Relaxed structures: Rh(111) on SnO2(110) (rutile structure)

The metal film is strained to fit the substrate, and the learned potential PET-MAD placed it. DFT then relaxed the substrate's upper half and the film's two nearest planes, with the rest of the film rigid.

The substrate's slab alone (36 O and 18 Sn atoms), relaxed in r2SCAN+rVV10:
54
Lattice="-6.7118 3.1974 0 -6.7118 -6.3949 0 0 0 28.5338" pbc="T T F"
O -10.069 -3.197 5.5
O -3.357 -3.197 5.5
O -3.357 0 5.5
O -7.956 -4.796 6.657
O -5.468 -4.796 6.657
Sn -10.068 -1.599 6.672
O -7.956 -1.599 6.657
O -5.468 -1.599 6.657
Sn -3.356 -1.599 6.672
O -7.956 1.599 6.657
O -5.468 1.599 6.657
Sn -3.356 1.599 6.672
Sn -6.712 -3.198 6.886
Sn -6.712 0 6.886
Sn 0 0 6.886
O -10.067 -3.198 8.12
O -3.355 -3.198 8.12
O -3.355 0 8.12
O -6.712 -3.197 8.879
O -6.712 0 8.879
O 0 0 8.879
O -8.764 -4.796 10.178
Sn -6.712 -4.796 10.178
Sn -10.068 -3.197 10.178
Sn -3.356 -3.197 10.178
O -11.371 -1.599 10.178
O -8.764 -1.599 10.178
Sn -6.712 -1.599 10.178
O -4.66 -1.599 10.178
O -2.052 -1.599 10.178
Sn -3.356 0 10.178
Sn -6.712 1.599 10.178
O -4.66 1.599 10.178
O -6.712 -3.197 11.476
O -6.712 0 11.476
O 0 0 11.476
O -10.069 -3.198 12.235
O -3.357 -3.198 12.235
O -3.357 0 12.235
Sn -6.713 -3.198 13.468
Sn -6.713 0 13.468
Sn -0.001 0 13.468
O -7.957 -4.796 13.697
O -5.469 -4.796 13.698
Sn -10.069 -1.599 13.682
O -7.957 -1.599 13.697
O -5.469 -1.599 13.698
Sn -3.357 -1.599 13.682
O -7.957 1.599 13.697
O -5.469 1.599 13.698
Sn -3.357 1.599 13.682
O -10.068 -3.197 14.854
O -3.357 -3.197 14.854
O -3.357 0 14.854

The strained film alone (40 Rh atoms), relaxed in r2SCAN+rVV10:
40
Lattice="-6.7118 3.1974 0 -6.7118 -6.3949 0 0 0 28.5338" pbc="T T F"
Rh -9.734 -4.751 17.077
Rh -7.05 -4.111 17.077
Rh -4.365 -3.472 17.077
Rh -11.748 -2.832 17.077
Rh -9.063 -2.193 17.077
Rh -6.378 -1.553 17.077
Rh -3.694 -0.914 17.077
Rh -1.009 -0.274 17.077
Rh -8.392 0.365 17.077
Rh -5.707 1.005 17.077
Rh -6.561 -5.604 19.207
Rh -8.575 -3.685 19.207
Rh -5.89 -3.046 19.207
Rh -3.205 -2.406 19.207
Rh -10.588 -1.767 19.207
Rh -7.904 -1.127 19.207
Rh -5.219 -0.488 19.207
Rh -2.534 0.152 19.207
Rh -7.232 1.431 19.207
Rh -4.548 2.07 19.207
Rh -8.085 -5.179 21.323
Rh -5.401 -4.54 21.323
Rh -10.099 -3.261 21.323
Rh -7.414 -2.621 21.323
Rh -4.729 -1.982 21.323
Rh -2.045 -1.342 21.323
Rh -9.428 -0.703 21.323
Rh -6.743 -0.063 21.323
Rh -4.058 0.576 21.323
Rh -6.072 2.495 21.323
Rh -9.651 -4.753 23.51
Rh -6.967 -4.113 23.51
Rh -4.282 -3.474 23.51
Rh -11.665 -2.834 23.51
Rh -8.98 -2.195 23.51
Rh -6.296 -1.555 23.51
Rh -3.611 -0.916 23.51
Rh -0.926 -0.276 23.51
Rh -8.309 0.363 23.51
Rh -5.624 1.003 23.51
